Relaxed structures: NaLi5H4At2

In NaLi5H4At2, every Na atom was replaced by K, Rb or Ag. Each began in the structure of NaLi5H4At2, and the atoms and the lattice relaxed within its symmetry.

NaLi5H4At2 (C222), relaxed in optB86b-vdW (VASP):
{"group": "C222", "cell": {"a": 5.899, "b": 10.99, "c": 5.912}, "sites": [["At", "4k", 0.25, 0.25, 0.2601], ["H", "8l", 0.2374, 0.438, 0.77], ["Li", "2a", 0, 0, 0], ["Li", "2b", 0, 0.5, 0], ["Li", "2c", 0, 0.5, 0.5], ["Li", "4k", 0.25, 0.25, 0.766], ["Na", "2d", 0, 0, 0.5]]}

NaLi5H4At2 (C222), relaxed in r2SCAN+D3(BJ)-ATM (our DFT code):
{"group": "C222", "cell": {"a": 5.865, "b": 10.909, "c": 5.879}, "sites": [["At", "4k", 0.25, 0.25, 0.2601], ["H", "8l", 0.2374, 0.4379, 0.7704], ["Li", "2a", 0, 0, 0], ["Li", "2b", 0, 0.5, 0], ["Li", "2c", 0, 0.5, 0.5], ["Li", "4k", 0.25, 0.25, 0.7662], ["Na", "2d", 0, 0, 0.5]]}

NaLi5H4At2 (C222), relaxed in OFR2 (VASP):
{"group": "C222", "cell": {"a": 5.827, "b": 10.787, "c": 5.85}, "sites": [["At", "4k", 0.25, 0.25, 0.2406], ["H", "8l", 0.2375, 0.0622, 0.7301], ["Li", "2a", 0, 0, 0], ["Li", "2c", 0, 0.5, 0.5], ["Li", "2d", 0, 0, 0.5], ["Li", "4k", 0.25, 0.25, 0.7356], ["Na", "2b", 0, 0.5, 0]]}

NaLi5H4At2 (C222), relaxed in HSE06 (VASP):
{"group": "C222", "cell": {"a": 5.876, "b": 10.963, "c": 5.891}, "sites": [["At", "4k", 0.25, 0.25, 0.2403], ["H", "8l", 0.2367, 0.062, 0.7294], ["Li", "2a", 0, 0, 0], ["Li", "2c", 0, 0.5, 0.5], ["Li", "2d", 0, 0, 0.5], ["Li", "4k", 0.25, 0.25, 0.7345], ["Na", "2b", 0, 0.5, 0]]}

NaLi5H4At2 (C222), relaxed in optB88-vdW (CP2K):
{"group": "C222", "cell": {"a": 5.95, "b": 11.074, "c": 5.964}, "sites": [["At", "4k", 0.25, 0.25, 0.2405], ["H", "8l", 0.2384, 0.0626, 0.7307], ["Li", "2a", 0, 0, 0], ["Li", "2c", 0, 0.5, 0.5], ["Li", "2d", 0, 0, 0.5], ["Li", "4k", 0.25, 0.25, 0.7338], ["Na", "2b", 0, 0.5, 0]]}

KLi5H4At2 (C222), relaxed in PBEsol (our DFT code):
{"group": "C222", "cell": {"a": 6.036, "b": 10.885, "c": 6.125}, "sites": [["At", "4k", 0.25, 0.25, 0.2695], ["H", "8l", 0.2282, 0.4316, 0.794], ["K", "2d", 0, 0, 0.5], ["Li", "2a", 0, 0, 0], ["Li", "2b", 0, 0.5, 0], ["Li", "2c", 0, 0.5, 0.5], ["Li", "4k", 0.25, 0.25, 0.7883]]}

KLi5H4At2 (C222), relaxed in HSE06 (VASP):
{"group": "C222", "cell": {"a": 6.08, "b": 11.012, "c": 6.191}, "sites": [["At", "4k", 0.25, 0.25, 0.2698], ["H", "8l", 0.2284, 0.4309, 0.7958], ["K", "2d", 0, 0, 0.5], ["Li", "2a", 0, 0, 0], ["Li", "2b", 0, 0.5, 0], ["Li", "2c", 0, 0.5, 0.5], ["Li", "4k", 0.25, 0.25, 0.7923]]}

KLi5H4At2 (C222), relaxed in optB88-vdW (CP2K):
{"group": "C222", "cell": {"a": 6.141, "b": 11.07, "c": 6.247}, "sites": [["At", "4k", 0.25, 0.25, 0.2291], ["H", "8l", 0.2301, 0.0696, 0.7052], ["K", "2b", 0, 0.5, 0], ["Li", "2a", 0, 0, 0], ["Li", "2c", 0, 0.5, 0.5], ["Li", "2d", 0, 0, 0.5], ["Li", "4k", 0.25, 0.25, 0.708]]}

RbLi5H4At2 (C222), relaxed in PBEsol (our DFT code):
{"group": "C222", "cell": {"a": 6.116, "b": 11.01, "c": 6.29}, "sites": [["At", "4k", 0.25, 0.25, 0.2304], ["H", "8l", 0.2258, 0.0712, 0.6956], ["Li", "2a", 0, 0, 0], ["Li", "2c", 0, 0.5, 0.5], ["Li", "2d", 0, 0, 0.5], ["Li", "4k", 0.25, 0.25, 0.6987], ["Rb", "2b", 0, 0.5, 0]]}

RbLi5H4At2 (C222), relaxed in HSE06 (VASP):
{"group": "C222", "cell": {"a": 6.162, "b": 11.121, "c": 6.393}, "sites": [["At", "4k", 0.25, 0.25, 0.2299], ["H", "8l", 0.2274, 0.0722, 0.6923], ["Li", "2a", 0, 0, 0], ["Li", "2c", 0, 0.5, 0.5], ["Li", "2d", 0, 0, 0.5], ["Li", "4k", 0.25, 0.25, 0.6905], ["Rb", "2b", 0, 0.5, 0]]}

RbLi5H4At2 (C222), relaxed in optB88-vdW (CP2K):
{"group": "C222", "cell": {"a": 6.231, "b": 11.213, "c": 6.441}, "sites": [["At", "4k", 0.25, 0.25, 0.229], ["H", "8l", 0.2281, 0.0727, 0.6936], ["Li", "2a", 0, 0, 0], ["Li", "2c", 0, 0.5, 0.5], ["Li", "2d", 0, 0, 0.5], ["Li", "4k", 0.25, 0.25, 0.6932], ["Rb", "2b", 0, 0.5, 0]]}

Li5AgH4At2 (C222), relaxed in PBEsol (our DFT code):
{"group": "C222", "cell": {"a": 5.679, "b": 11.245, "c": 5.706}, "sites": [["Ag", "2b", 0, 0.5, 0], ["At", "4k", 0.25, 0.25, 0.2721], ["H", "8l", 0.2407, 0.4469, 0.7676], ["Li", "2a", 0, 0, 0], ["Li", "2c", 0, 0.5, 0.5], ["Li", "2d", 0, 0, 0.5], ["Li", "4k", 0.25, 0.25, 0.7763]]}

Li5AgH4At2 (C222), relaxed in optB86b-vdW (VASP):
{"group": "C222", "cell": {"a": 5.729, "b": 11.443, "c": 5.743}, "sites": [["Ag", "2b", 0, 0.5, 0], ["At", "4k", 0.25, 0.25, 0.2665], ["H", "8l", 0.246, 0.4471, 0.7605], ["Li", "2a", 0, 0, 0], ["Li", "2c", 0, 0.5, 0.5], ["Li", "2d", 0, 0, 0.5], ["Li", "4k", 0.25, 0.25, 0.7699]]}

Li5AgH4At2 (C222), relaxed in r2SCAN+D3(BJ)-ATM (our DFT code):
{"group": "C222", "cell": {"a": 5.697, "b": 11.499, "c": 5.708}, "sites": [["Ag", "2b", 0, 0.5, 0], ["At", "4k", 0.25, 0.25, 0.2641], ["H", "8l", 0.2455, 0.4484, 0.7601], ["Li", "2a", 0, 0, 0], ["Li", "2c", 0, 0.5, 0.5], ["Li", "2d", 0, 0, 0.5], ["Li", "4k", 0.25, 0.25, 0.7667]]}

Li5AgH4At2 (C222), relaxed in HSE06 (VASP):
{"group": "C222", "cell": {"a": 5.704, "b": 11.578, "c": 5.713}, "sites": [["Ag", "2b", 0, 0.5, 0], ["At", "4k", 0.25, 0.25, 0.2636], ["H", "8l", 0.247, 0.4483, 0.7579], ["Li", "2a", 0, 0, 0], ["Li", "2c", 0, 0.5, 0.5], ["Li", "2d", 0, 0, 0.5], ["Li", "4k", 0.25, 0.25, 0.7653]]}

Li5AgH4At2 (C222), relaxed in optB88-vdW (CP2K):
{"group": "C222", "cell": {"a": 5.786, "b": 11.633, "c": 5.792}, "sites": [["Ag", "2d", 0, 0, 0.5], ["At", "4k", 0.25, 0.25, 0.2372], ["H", "8l", 0.2498, 0.0531, 0.7444], ["Li", "2a", 0, 0, 0], ["Li", "2b", 0, 0.5, 0], ["Li", "2c", 0, 0.5, 0.5], ["Li", "4k", 0.25, 0.25, 0.7345]]}
